Relaxed structures: F-43m LiZnN(110) on Fd-3m Si(111)

4 cells of LiZnN(110) on 5 of Si(111), with [1-10] along [1-21]; the film is strained by −1.2% and −3.2% in the plane and +1.6% along its normal. The learned potential PET-MAD placed the film on the substrate, for up to three pairs of terminations. DFT then relaxed up to 6 Å on each side of the interface, with the rest of the substrate held and the rest of the film rigid, and the same atoms of each slab alone.

The interface (5 H, 52 Li, 52 N, 80 Si and 52 Zn atoms), relaxed in r2SCAN+rVV10:
241
Lattice="0 6.6516 0 -9.6007 -3.3258 0 0 0 61.44" pbc="T T F"
H -9.589 -3.32 6.938
H -7.669 0.006 6.938
H -3.829 0.006 6.938
H -5.749 3.332 6.938
H -1.909 3.332 6.938
Si -9.592 -3.322 8.431
Si -7.672 0.004 8.431
Si -3.832 0.004 8.431
Si -5.752 3.33 8.431
Si -1.911 3.33 8.431
Si -7.673 -2.215 9.188
Si -9.593 1.111 9.188
Si -5.753 1.111 9.188
Si -1.913 1.111 9.188
Si -3.833 4.437 9.188
Si -7.671 -2.214 11.537
Si -9.591 1.112 11.537
Si -5.751 1.112 11.537
Si -1.911 1.112 11.537
Si -3.831 4.438 11.537
Si -9.591 -1.106 12.316
Si -5.751 -1.106 12.316
Si -7.671 2.22 12.316
Si -3.831 2.22 12.316
Si -1.911 5.546 12.316
Si -5.76 -1.109 14.663
Si -7.681 2.217 14.663
Si -3.84 2.217 14.663
Si 0 2.217 14.663
Si -1.92 5.543 14.663
Si -7.681 0 15.447
Si -3.84 0 15.447
Si 0 0 15.447
Si -5.76 3.326 15.447
Si -1.92 3.326 15.447
Si -7.681 0 17.799
Si -3.84 0 17.799
Si 0 0 17.799
Si -5.76 3.326 17.799
Si -1.92 3.326 17.799
Si -7.681 -2.217 18.582
Si -5.76 1.109 18.582
Si -1.92 1.109 18.582
Si -3.84 4.434 18.582
Si 0 4.434 18.582
Si -7.681 -2.217 20.934
Si -5.76 1.109 20.934
Si -1.92 1.109 20.934
Si -3.84 4.434 20.934
Si 0 4.434 20.934
Si -5.76 -1.109 21.718
Si -7.681 2.217 21.718
Si -3.84 2.217 21.718
Si 0 2.217 21.718
Si -1.92 5.543 21.718
Si -5.76 -1.109 24.07
Si -7.681 2.217 24.07
Si -3.84 2.217 24.07
Si 0 2.217 24.07
Si -1.92 5.543 24.07
Si -7.681 0 24.854
Si -3.84 0 24.854
Si 0 0 24.854
Si -5.76 3.326 24.854
Si -1.92 3.326 24.854
Si -7.693 -0.025 27.198
Si -3.805 -0.006 27.191
Si -5.813 3.338 27.179
Si -1.905 3.289 27.216
Si -0.021 0.008 27.259
Si -5.747 1.098 27.833
Si -3.858 4.4 27.853
Si -9.593 1.098 27.989
Si -7.702 -2.208 28.074
Si -1.942 1.108 28.131
Si -5.76 1.145 30.122
Si -3.867 4.425 30.15
Si -9.576 1.131 30.332
Si -7.651 -2.155 30.487
Si -2.009 1.161 30.602
Si -5.634 -0.997 31.072
Si -7.575 2.171 31.142
Si -2 5.423 31.097
Si -4.061 2.331 31.205
Si -0.026 2.306 31.334
N -5.299 -0.882 32.819
Li -3.782 0.457 32.942
N -4.615 2.425 32.944
Li -3.788 4.381 32.866
Li -8.53 -2.777 32.988
Li -8.65 0.906 33.047
Zn -6.272 0.999 33.013
N -0.118 2.439 33.115
Zn -6.133 3.856 33.076
Zn -1.27 0.624 33.206
Zn -1.391 4.337 33.158
N -0.066 5.775 33.493
Li -5.998 -0.878 34.691
Zn -3.599 2.434 34.726
Zn -8.377 -0.917 34.774
Li -1.214 2.462 34.822
N -7.164 4.071 34.85
N -7.19 0.759 34.894
N -2.477 0.754 34.871
N -2.448 4.085 34.933
Zn -8.399 2.422 34.959
Li -6.027 2.391 35.009
Li -1.157 5.743 35.044
Zn -3.5 -0.917 35.124
Li -8.422 -2.551 36.629
N -4.8 -0.906 36.636
Li -8.424 0.73 36.618
Zn -6.036 0.719 36.636
Li -3.642 0.85 36.629
N -4.829 2.418 36.604
N -0.002 2.414 36.573
Li -3.629 3.986 36.645
Zn -6.024 4.112 36.619
Zn -1.22 0.782 36.658
Zn -1.216 4.06 36.67
N -0.023 5.749 36.71
Zn -8.424 -0.908 38.378
Li -6.019 -0.908 38.378
Zn -3.623 -0.908 38.378
N -7.212 0.754 38.378
N -2.411 0.754 38.378
Zn -8.424 2.418 38.378
Li -6.019 2.418 38.378
Zn -3.623 2.418 38.378
Li -1.219 2.418 38.378
N -7.212 4.08 38.378
N -2.411 4.08 38.378
Li -1.219 5.744 38.378
Li -8.42 -2.571 40.124
N -4.811 -0.908 40.124
Li -8.42 0.755 40.124
Zn -6.023 0.755 40.124
Li -3.619 0.755 40.124
Zn -1.223 0.755 40.124
N -4.811 2.417 40.124
N -0.011 2.417 40.124
Zn -6.023 4.081 40.124
Li -3.619 4.081 40.124
Zn -1.223 4.081 40.124
N -0.011 5.743 40.124
Zn -8.424 -0.908 41.87
Li -6.019 -0.908 41.87
Zn -3.623 -0.908 41.87
N -7.212 0.754 41.87
N -2.411 0.754 41.87
Zn -8.424 2.418 41.87
Li -6.019 2.418 41.87
Zn -3.623 2.418 41.87
Li -1.219 2.418 41.87
N -7.212 4.08 41.87
N -2.411 4.08 41.87
Li -1.219 5.744 41.87
Li -8.42 -2.571 43.616
N -4.811 -0.908 43.616
Li -8.42 0.755 43.616
Zn -6.023 0.755 43.616
Li -3.619 0.755 43.616
Zn -1.223 0.755 43.616
N -4.811 2.417 43.616
N -0.011 2.417 43.616
Zn -6.023 4.081 43.616
Li -3.619 4.081 43.616
Zn -1.223 4.081 43.616
N -0.011 5.743 43.616
Zn -8.424 -0.908 45.362
Li -6.019 -0.908 45.362
Zn -3.623 -0.908 45.362
N -7.212 0.754 45.362
N -2.411 0.754 45.362
Zn -8.424 2.418 45.362
Li -6.019 2.418 45.362
Zn -3.623 2.418 45.362
Li -1.219 2.418 45.362
N -7.212 4.08 45.362
N -2.411 4.08 45.362
Li -1.219 5.744 45.362
Li -8.42 -2.571 47.108
N -4.811 -0.908 47.107
Li -8.42 0.755 47.108
Zn -6.023 0.755 47.107
Li -3.619 0.755 47.108
Zn -1.223 0.755 47.107
N -4.811 2.417 47.107
N -0.011 2.417 47.107
Zn -6.023 4.081 47.107
Li -3.619 4.081 47.108
Zn -1.223 4.081 47.107
N -0.011 5.743 47.107
Zn -8.424 -0.908 48.853
Li -6.019 -0.908 48.853
Zn -3.623 -0.908 48.853
N -7.212 0.754 48.853
N -2.411 0.754 48.853
Zn -8.424 2.418 48.853
Li -6.019 2.418 48.853
Zn -3.623 2.418 48.853
Li -1.219 2.418 48.853
N -7.212 4.08 48.853
N -2.411 4.08 48.853
Li -1.219 5.744 48.853
Zn -6.001 0.756 50.548
Zn -1.2 0.756 50.548
Zn -6.001 4.082 50.548
Zn -1.2 4.082 50.548
Li -8.407 -2.572 50.628
N -4.806 -0.908 50.578
Li -8.407 0.754 50.628
Li -3.606 0.754 50.628
N -4.806 2.418 50.578
N -0.006 2.418 50.578
Li -3.606 4.08 50.628
N -0.006 5.744 50.578
Li -6.059 -0.907 52.216
Li -6.059 2.419 52.216
Li -1.259 2.419 52.216
Li -1.259 5.745 52.216
N -7.218 0.756 52.33
N -2.417 0.756 52.33
N -7.218 4.082 52.33
N -2.417 4.082 52.33
Zn -8.441 -0.908 52.442
Zn -3.641 -0.908 52.442
Zn -8.441 2.418 52.442
Zn -3.641 2.418 52.442
Zn -5.87 0.757 53.838
Zn -1.07 0.756 53.838
Zn -5.87 4.082 53.838
Zn -1.07 4.082 53.838
N -4.851 -0.909 54.05
N -4.851 2.417 54.05
N -0.051 2.417 54.05
N -0.051 5.743 54.05
Li -8.516 -2.569 54.53
Li -8.516 0.756 54.53
Li -3.715 0.756 54.53
Li -3.715 4.082 54.53

The strained slab of F-43m LiZnN(110) alone (52 Li, 52 N and 52 Zn atoms), relaxed in r2SCAN+rVV10:
156
Lattice="0 6.6516 0 -9.6007 -3.3258 0 0 0 35.84" pbc="T T F"
Li -8.507 -2.587 6.984
Li -8.51 0.739 6.98
Li -3.707 0.739 6.986
Li -3.709 4.065 6.98
N -4.844 -0.923 7.47
N -4.844 2.402 7.469
N -0.044 2.402 7.469
N -0.044 5.728 7.469
Zn -5.863 0.739 7.695
Zn -1.062 0.739 7.694
Zn -5.863 4.065 7.695
Zn -1.063 4.065 7.696
Zn -8.427 -0.923 9.081
Zn -3.626 -0.924 9.082
Zn -8.427 2.401 9.081
Zn -3.626 2.403 9.081
N -7.213 0.739 9.198
N -2.413 0.739 9.197
N -7.214 4.065 9.197
N -2.413 4.065 9.198
Li -6.053 -0.923 9.314
Li -6.053 2.402 9.313
Li -1.253 2.402 9.314
Li -1.253 5.728 9.313
Li -8.407 -2.586 10.892
Li -8.407 0.739 10.892
Li -3.607 0.739 10.892
Li -3.607 4.065 10.892
N -4.807 -0.924 10.951
Zn -5.999 0.739 10.993
Zn -1.198 0.739 10.993
N -4.807 2.402 10.951
N -0.007 2.402 10.951
Zn -5.999 4.065 10.993
Zn -1.199 4.065 10.993
N -0.007 5.728 10.951
Zn -8.426 -0.924 12.683
Li -6.022 -0.924 12.683
Zn -3.626 -0.924 12.683
N -7.214 0.739 12.683
N -2.414 0.739 12.683
Zn -8.426 2.402 12.683
Li -6.022 2.402 12.683
Zn -3.626 2.402 12.683
Li -1.222 2.402 12.683
N -7.214 4.064 12.683
N -2.414 4.064 12.683
Li -1.222 5.728 12.683
Li -8.422 -2.587 14.428
N -4.814 -0.924 14.428
Li -8.422 0.739 14.428
Zn -6.026 0.739 14.428
Li -3.622 0.739 14.428
Zn -1.226 0.739 14.428
N -4.814 2.402 14.428
N -0.014 2.402 14.428
Zn -6.026 4.065 14.428
Li -3.622 4.065 14.428
Zn -1.226 4.065 14.428
N -0.014 5.727 14.428
Zn -8.426 -0.924 16.174
Li -6.022 -0.924 16.174
Zn -3.626 -0.924 16.174
N -7.214 0.739 16.174
N -2.414 0.739 16.174
Zn -8.426 2.402 16.174
Li -6.022 2.402 16.174
Zn -3.626 2.402 16.174
Li -1.222 2.402 16.174
N -7.214 4.064 16.174
N -2.414 4.064 16.174
Li -1.222 5.728 16.174
Li -8.422 -2.587 17.92
N -4.814 -0.924 17.92
Li -8.422 0.739 17.92
Zn -6.026 0.739 17.92
Li -3.622 0.739 17.92
Zn -1.226 0.739 17.92
N -4.814 2.402 17.92
N -0.014 2.402 17.92
Zn -6.026 4.065 17.92
Li -3.622 4.065 17.92
Zn -1.226 4.065 17.92
N -0.014 5.727 17.92
Zn -8.426 -0.924 19.666
Li -6.022 -0.924 19.666
Zn -3.626 -0.924 19.666
N -7.214 0.739 19.666
N -2.414 0.739 19.666
Zn -8.426 2.402 19.666
Li -6.022 2.402 19.666
Zn -3.626 2.402 19.666
Li -1.222 2.402 19.666
N -7.214 4.064 19.666
N -2.414 4.064 19.666
Li -1.222 5.728 19.666
Li -8.422 -2.587 21.412
N -4.814 -0.924 21.412
Li -8.422 0.739 21.412
Zn -6.026 0.739 21.412
Li -3.622 0.739 21.412
Zn -1.226 0.739 21.412
N -4.814 2.402 21.412
N -0.014 2.402 21.412
Zn -6.026 4.065 21.412
Li -3.622 4.065 21.412
Zn -1.226 4.065 21.412
N -0.014 5.727 21.412
Zn -8.426 -0.924 23.158
Li -6.022 -0.924 23.158
Zn -3.626 -0.924 23.158
N -7.214 0.739 23.158
N -2.414 0.739 23.158
Zn -8.426 2.402 23.158
Li -6.022 2.402 23.158
Zn -3.626 2.402 23.158
Li -1.222 2.402 23.158
N -7.214 4.064 23.158
N -2.414 4.064 23.158
Li -1.222 5.728 23.158
Li -8.409 -2.587 24.932
N -4.809 -0.924 24.883
Li -8.409 0.738 24.932
Zn -6.004 0.74 24.853
Li -3.609 0.738 24.932
Zn -1.203 0.74 24.853
N -4.809 2.402 24.883
N -0.008 2.402 24.883
Zn -6.004 4.066 24.853
Li -3.609 4.064 24.932
Zn -1.203 4.066 24.853
N -0.008 5.728 24.883
Li -6.062 -0.922 26.52
Li -6.062 2.403 26.52
Li -1.262 2.403 26.52
Li -1.262 5.729 26.52
N -7.22 0.74 26.634
N -2.42 0.74 26.634
N -7.22 4.066 26.634
N -2.42 4.066 26.634
Zn -8.444 -0.924 26.746
Zn -3.644 -0.924 26.746
Zn -8.444 2.402 26.746
Zn -3.644 2.402 26.746
Zn -5.873 0.741 28.142
Zn -1.073 0.741 28.142
Zn -5.873 4.067 28.142
Zn -1.073 4.066 28.142
N -4.854 -0.924 28.354
N -4.854 2.401 28.354
N -0.054 2.401 28.354
N -0.054 5.727 28.354
Li -8.518 -2.585 28.835
Li -8.518 0.741 28.835
Li -3.718 0.741 28.835
Li -3.718 4.066 28.835
